Relaxed structures: I4/mmm Ba2ZrS4(110) on I4/mmm Bi2O2Se(112)

2 cells of Ba2ZrS4(110) on 3 of Bi2O2Se(112), with [1-1-1] along [3-1-1]; the film is strained by +4.6% and −4.5% in the plane and −0.4% along its normal. The learned potential PET-MAD placed the film on the substrate, for up to three pairs of terminations. DFT then relaxed up to 6 Å on each side of the interface, with the rest of the substrate held and the rest of the film rigid, and the same atoms of each slab alone.

The interface (28 Ba, 54 Bi, 54 O, 56 S, 27 Se and 14 Zr atoms), relaxed in r2SCAN+rVV10:
233
Lattice="5.4935 6.7008 0 -10.987 6.7008 0 0 0 60.48" pbc="T T F"
Bi -8.242 7.505 7.146
Bi -2.749 7.505 7.146
Bi 2.745 7.505 7.146
Se -0.007 2.231 7.507
O -6.933 5.794 7.483
O -4.059 5.794 7.484
O -1.439 5.794 7.483
O 1.435 5.794 7.484
O 4.054 5.794 7.483
Se -5.501 8.931 7.507
Se -0.007 8.931 7.507
O -4.059 12.495 7.484
Bi -2.75 4.15 8.118
Bi 2.744 4.15 8.118
Bi -2.75 10.851 8.118
Bi -5.495 6.309 9.07
Bi -0.002 6.309 9.07
Bi -5.495 13.009 9.07
O -6.894 4.517 9.887
O -4.098 4.517 9.889
O -1.4 4.517 9.887
O 1.396 4.517 9.889
Se -8.241 7.884 9.871
Se -2.748 7.884 9.871
Se 2.746 7.884 9.871
O -6.894 11.218 9.887
O -4.098 11.218 9.889
Bi 0.001 2.854 10.573
Bi -5.492 9.555 10.573
Bi 0.001 9.555 10.573
Bi -8.24 5.119 11.668
Bi -2.747 5.119 11.668
Bi 2.747 5.119 11.668
Se 0 0.055 12.404
O -4.12 3.405 12.404
O -1.373 3.405 12.404
O 1.373 3.405 12.404
Se -5.493 6.756 12.404
Se 0 6.756 12.404
O -6.867 10.106 12.404
O -4.12 10.106 12.404
O -1.373 10.106 12.404
Bi -2.747 1.692 13.139
Bi -8.24 8.393 13.139
Bi -2.747 8.393 13.139
Bi -5.493 3.993 14.173
Bi 0 3.993 14.173
Bi -5.493 10.693 14.173
O -1.373 2.279 14.909
O 1.373 2.279 14.909
Se -8.24 5.63 14.909
Se -2.747 5.63 14.909
Se 2.747 5.63 14.909
O -6.867 8.98 14.909
O -4.12 8.98 14.909
O -1.373 8.98 14.909
O 1.373 8.98 14.909
Bi 0 0.566 15.645
Bi -5.493 7.267 15.645
Bi 0 7.267 15.645
Bi -2.747 2.867 16.679
Bi -8.24 9.568 16.679
Bi -2.747 9.568 16.679
O -1.373 1.153 17.414
Se -5.494 4.504 17.414
Se 0 4.504 17.414
O -9.614 7.854 17.414
O -6.867 7.854 17.414
O -4.12 7.854 17.414
O -1.373 7.854 17.414
O 1.373 7.854 17.414
Se -5.494 11.204 17.414
Bi -8.24 6.141 18.15
Bi -2.747 6.141 18.15
Bi 2.747 6.141 18.15
Bi 0 1.741 19.184
Bi -5.493 8.441 19.184
Bi 0 8.441 19.184
Se -2.747 3.378 19.92
Se 2.747 3.378 19.92
O -9.614 6.728 19.92
O -6.867 6.728 19.92
O -4.12 6.728 19.92
O -1.373 6.728 19.92
O 1.373 6.728 19.92
O 4.12 6.728 19.92
Se -2.747 10.079 19.92
Bi -5.493 5.015 20.655
Bi 0 5.015 20.655
Bi -5.493 11.716 20.655
Bi -8.24 7.316 21.689
Bi -2.747 7.316 21.689
Bi 2.747 7.316 21.689
Se 0 2.252 22.425
O -6.867 5.602 22.425
O -4.12 5.602 22.425
O -1.373 5.602 22.425
O 1.373 5.602 22.425
O 4.12 5.602 22.425
Se -5.493 8.953 22.425
Se 0 8.953 22.425
O -4.12 12.303 22.425
Bi -2.782 3.9 23.137
Bi 2.77 3.911 23.177
Bi -2.732 10.653 23.163
Bi 0.057 6.17 24.149
Bi -5.502 6.167 24.313
Bi -5.542 12.869 24.262
Se 2.713 7.789 24.813
O -6.833 4.465 24.92
O -1.38 4.48 24.941
O 1.317 4.463 24.915
O -6.888 11.197 24.934
O -4.122 11.183 24.929
O -4.058 4.494 24.968
Se -8.205 7.846 24.968
Se -2.724 7.835 25.023
Bi -0.047 2.723 25.669
Bi -5.511 9.553 25.676
Bi 0.044 9.474 25.779
Bi -2.666 4.898 26.692
Bi -2.726 11.602 26.83
Bi 2.578 4.929 26.851
Se -5.493 6.642 27.245
O 1.38 3.155 27.317
O -1.381 3.257 27.376
Se -10.971 6.713 27.371
O -1.431 9.917 27.352
O -6.954 10.012 27.424
O -4.153 9.978 27.417
O -4.053 3.348 27.465
Bi -8.224 8.236 27.684
Bi -2.803 8.248 27.711
Se -0.007 6.996 27.757
Bi 2.784 8.26 27.866
Ba -5.794 11.026 29.648
S 2.187 5.187 29.651
S -2.541 11.538 29.663
Ba -4.875 4.653 29.933
S -3.061 2.068 30.419
S -5.702 7.829 30.422
Zr 0.631 6.888 30.575
S -1.773 6.087 30.746
Ba -0.067 3.127 30.917
Zr -7.978 6.908 31.084
S -10.424 6.832 31.296
Ba -2.975 8.912 31.424
S -0.123 8.935 32.317
S -8.147 9.181 32.32
S 1.204 5.71 32.697
S -7.184 5.561 32.852
S -0.373 2.766 34.184
Zr 1.987 3.827 34.22
Zr -0.783 10.402 34.308
Ba -1.433 6.176 34.398
S -3.125 9.202 34.399
S -4.025 4.652 34.531
Ba -9.839 6.414 34.488
Ba 2.432 8.07 34.452
Ba -5.884 8.027 34.552
S -6.738 11.399 34.708
S -7.111 5.396 36.086
S 1.13 5.396 36.086
S -8.483 8.747 36.084
S -0.243 8.747 36.084
Ba -0.123 2.838 37.832
Ba -4.489 4.613 37.832
Ba 3.751 4.613 37.832
S -1.865 6.04 37.834
Zr -7.8 7.076 37.832
Zr 0.44 7.076 37.832
S -5.488 8.094 37.832
S 2.752 8.094 37.832
Ba -2.87 9.539 37.832
S -4.612 12.741 37.834
S -7.11 5.397 39.578
S 1.131 5.397 39.578
S -8.484 8.746 39.579
S -0.244 8.746 39.579
S -0.492 2.689 41.328
Zr 1.813 3.725 41.326
S -4.115 4.744 41.326
Ba -9.737 6.188 41.326
Ba -1.497 6.188 41.326
Ba -5.862 7.963 41.326
Ba 2.378 7.963 41.326
S -3.239 9.39 41.328
Zr -0.933 10.426 41.326
S -6.861 11.444 41.326
S -7.111 5.396 43.073
S 1.13 5.396 43.073
S -8.483 8.747 43.072
S -0.243 8.747 43.072
Ba -0.123 2.838 44.82
Ba -4.489 4.613 44.82
Ba 3.751 4.613 44.82
S -1.865 6.04 44.822
Zr -7.8 7.076 44.819
Zr 0.44 7.076 44.819
S -5.488 8.094 44.82
S 2.752 8.094 44.82
Ba -2.87 9.539 44.82
S -4.612 12.741 44.822
S -7.11 5.397 46.565
S 1.131 5.397 46.565
S -8.484 8.746 46.567
S -0.244 8.746 46.567
S -0.52 2.708 48.318
Zr 1.842 3.666 48.339
S -4.093 4.756 48.306
Ba -9.748 6.287 48.281
Ba -1.508 6.287 48.281
Ba -5.904 7.993 48.29
Ba 2.336 7.993 48.29
S -3.267 9.409 48.318
Zr -0.904 10.367 48.339
S -6.84 11.457 48.306
S -7.129 5.5 49.936
S 1.111 5.5 49.936
S -8.49 8.826 50.151
S -0.25 8.826 50.151
Ba -0.201 2.776 51.595
Ba -4.39 4.617 51.599
Ba -2.947 9.477 51.595
Ba -7.137 11.318 51.599
S -10.134 6.386 51.827
S -1.894 6.386 51.827
Zr -7.686 6.756 51.914
Zr 0.554 6.756 51.914
S -5.761 8.331 51.953
S 2.479 8.331 51.953
S -6.967 4.995 53.355
S 1.273 4.995 53.355

The strained slab of I4/mmm Ba2ZrS4(110) alone (28 Ba, 56 S and 14 Zr atoms), relaxed in r2SCAN+rVV10:
98
Lattice="5.4935 6.7008 0 -10.987 6.7008 0 0 0 38.4" pbc="T T F"
S -6.968 4.96 7.179
S 1.281 4.964 7.179
Zr -7.678 6.73 8.591
Zr 0.569 6.734 8.591
S -5.759 8.326 8.583
S 2.478 8.339 8.576
S -10.14 6.401 8.713
S -1.892 6.392 8.715
Ba -0.202 2.762 8.929
Ba -4.381 4.613 8.925
Ba -2.946 9.453 8.931
Ba -7.123 11.307 8.927
S -8.489 8.818 10.387
S -0.247 8.818 10.388
S -7.131 5.482 10.578
S 1.121 5.488 10.577
S -0.526 2.731 12.204
Zr 1.847 3.665 12.184
S -4.103 4.78 12.218
Ba -9.745 6.285 12.232
Ba -1.503 6.282 12.23
Ba -5.892 7.969 12.231
Ba 2.348 7.974 12.233
S -3.271 9.424 12.206
Zr -0.902 10.364 12.184
S -6.845 11.476 12.221
S -7.11 5.392 13.961
S 1.131 5.392 13.961
S -8.482 8.743 13.959
S -0.242 8.743 13.959
Ba -0.122 2.834 15.707
Ba -4.488 4.609 15.707
Ba 3.752 4.609 15.707
S -1.864 6.036 15.709
Zr -7.799 7.072 15.707
Zr 0.441 7.072 15.707
S -5.487 8.09 15.707
S 2.753 8.09 15.707
Ba -2.869 9.535 15.707
S -4.611 12.737 15.709
S -7.109 5.393 17.453
S 1.132 5.393 17.453
S -8.483 8.742 17.454
S -0.243 8.742 17.454
S -0.491 2.685 19.203
Zr 1.814 3.722 19.201
S -4.114 4.74 19.201
Ba -9.736 6.184 19.201
Ba -1.496 6.184 19.201
Ba -5.861 7.959 19.201
Ba 2.379 7.959 19.201
S -3.238 9.386 19.203
Zr -0.932 10.422 19.201
S -6.86 11.441 19.201
S -7.11 5.392 20.948
S 1.131 5.392 20.948
S -8.482 8.743 20.947
S -0.242 8.743 20.947
Ba -0.122 2.834 22.695
Ba -4.488 4.609 22.695
Ba 3.752 4.609 22.695
S -1.864 6.036 22.697
Zr -7.799 7.072 22.695
Zr 0.441 7.072 22.695
S -5.487 8.09 22.695
S 2.753 8.09 22.695
Ba -2.869 9.535 22.695
S -4.611 12.737 22.697
S -7.109 5.393 24.441
S 1.132 5.393 24.441
S -8.483 8.742 24.442
S -0.243 8.742 24.442
S -0.519 2.704 26.194
Zr 1.843 3.662 26.214
S -4.092 4.752 26.181
Ba -9.747 6.283 26.156
Ba -1.506 6.283 26.156
Ba -5.903 7.989 26.165
Ba 2.337 7.989 26.165
S -3.266 9.405 26.194
Zr -0.903 10.363 26.214
S -6.839 11.453 26.181
S -7.128 5.497 27.811
S 1.112 5.497 27.811
S -8.489 8.822 28.026
S -0.249 8.822 28.026
Ba -0.2 2.772 29.47
Ba -4.389 4.613 29.474
Ba -2.946 9.473 29.47
Ba -7.136 11.314 29.474
S -10.133 6.382 29.702
S -1.893 6.382 29.702
Zr -7.685 6.752 29.789
Zr 0.555 6.752 29.789
S -5.761 8.327 29.828
S 2.48 8.327 29.828
S -6.966 4.991 31.23
S 1.274 4.992 31.23
